Relaxed structures: Fm-3m Pd(111) on R-3m HgIn(01-12)

8 cells of Pd(111) on 3 of HgIn(01-12), with [1-21] along [01-1-1]; the film is strained by +0.9% and −0.1% in the plane and −0.2% along its normal. The learned potential PET-MAD placed the film on the substrate, for up to three pairs of terminations. DFT then relaxed up to 6 Å on each side of the interface, with the rest of the substrate held and the rest of the film rigid, and the same atoms of each slab alone.

The interface (Hg15In15Pd48), relaxed in r2SCAN+rVV10:
78
Lattice="0 4.8161 0 -11.0099 0 0 0 0 38.4" pbc="T T F"
Hg -10.996 4.582 6.77
Hg -7.326 4.582 6.77
Hg -3.656 4.582 6.77
In -9.161 2.176 7.09
In -5.491 2.176 7.09
In -1.821 2.176 7.09
Hg -9.186 0.672 9.733
Hg -5.516 0.672 9.733
Hg -1.846 0.672 9.733
In -7.346 3.109 9.819
In -3.676 3.109 9.819
In -0.006 3.109 9.819
Hg -7.34 2.019 12.577
Hg -3.67 2.019 12.577
Hg 0 2.019 12.577
In -9.175 4.428 12.577
In -5.505 4.428 12.577
In -1.835 4.428 12.577
In -7.355 1.027 15.328
In -0.008 1.036 15.334
In -3.681 1.071 15.328
Hg -9.186 3.438 15.383
Hg -5.519 3.468 15.412
Hg -1.843 3.472 15.411
Hg -3.655 0.321 18.088
Hg -10.983 0.537 18.139
Hg -7.342 0.576 18.14
In -5.452 2.801 18.264
In -1.863 2.764 18.252
In -9.15 3.055 18.27
Pd -9.098 1.588 20.435
Pd -3.595 1.826 20.354
Pd -7.715 4.02 20.445
Pd -4.962 4.194 20.448
Pd -2.218 4.212 20.425
Pd -6.352 1.683 20.49
Pd -0.835 1.712 20.48
Pd -10.478 4.04 20.462
Pd -9.093 0.069 22.721
Pd -6.348 0.084 22.725
Pd -3.588 0.145 22.692
Pd -0.835 0.094 22.719
Pd -10.463 2.485 22.726
Pd -7.728 2.483 22.726
Pd -4.962 2.526 22.697
Pd -2.219 2.537 22.69
Pd -4.964 0.929 24.94
Pd -2.213 0.932 24.938
Pd -6.341 3.324 24.949
Pd -3.589 3.342 24.931
Pd -0.837 3.328 24.945
Pd -10.47 0.913 24.95
Pd -7.718 0.911 24.951
Pd -9.094 3.319 24.955
Pd -9.093 1.749 27.17
Pd -6.341 1.749 27.17
Pd -3.588 1.749 27.17
Pd -0.836 1.749 27.17
Pd -10.469 4.157 27.17
Pd -7.717 4.157 27.17
Pd -4.964 4.157 27.17
Pd -2.212 4.157 27.17
Pd -9.092 0.151 29.389
Pd -6.34 0.151 29.389
Pd -3.587 0.151 29.389
Pd -0.835 0.151 29.389
Pd -10.468 2.559 29.389
Pd -7.716 2.559 29.389
Pd -4.963 2.559 29.389
Pd -2.211 2.559 29.389
Pd -10.467 0.955 31.636
Pd -7.714 0.955 31.636
Pd -4.962 0.955 31.636
Pd -2.209 0.955 31.636
Pd -9.09 3.363 31.636
Pd -6.338 3.363 31.636
Pd -3.585 3.363 31.636
Pd -0.833 3.363 31.636

The strained slab of Fm-3m Pd(111) alone (Pd48), relaxed in r2SCAN+rVV10:
48
Lattice="0 4.8161 0 -11.0099 0 0 0 0 25.6" pbc="T T F"
Pd -9.098 1.696 7.226
Pd -6.344 1.69 7.231
Pd -3.591 1.697 7.23
Pd -0.84 1.697 7.228
Pd -10.472 4.105 7.228
Pd -7.722 4.1 7.229
Pd -4.968 4.103 7.23
Pd -2.215 4.105 7.229
Pd -9.095 0.104 9.476
Pd -6.343 0.105 9.476
Pd -3.591 0.104 9.476
Pd -0.837 0.106 9.475
Pd -10.472 2.513 9.473
Pd -7.719 2.512 9.475
Pd -4.967 2.513 9.477
Pd -2.215 2.513 9.476
Pd -10.468 0.924 11.691
Pd -7.716 0.924 11.692
Pd -4.964 0.924 11.692
Pd -2.212 0.921 11.691
Pd -9.092 3.332 11.691
Pd -6.34 3.332 11.692
Pd -3.586 3.331 11.692
Pd -0.834 3.332 11.691
Pd -9.089 1.74 13.909
Pd -6.337 1.74 13.909
Pd -3.584 1.74 13.909
Pd -0.832 1.74 13.909
Pd -10.466 4.148 13.909
Pd -7.713 4.148 13.909
Pd -4.961 4.148 13.909
Pd -2.208 4.148 13.909
Pd -9.088 0.142 16.128
Pd -6.336 0.142 16.128
Pd -3.583 0.142 16.128
Pd -0.831 0.142 16.128
Pd -10.465 2.55 16.128
Pd -7.712 2.55 16.128
Pd -4.96 2.55 16.128
Pd -2.207 2.55 16.128
Pd -10.463 0.946 18.375
Pd -7.71 0.946 18.375
Pd -4.958 0.946 18.375
Pd -2.205 0.946 18.375
Pd -9.087 3.354 18.375
Pd -6.334 3.354 18.375
Pd -3.582 3.354 18.375
Pd -0.829 3.354 18.375
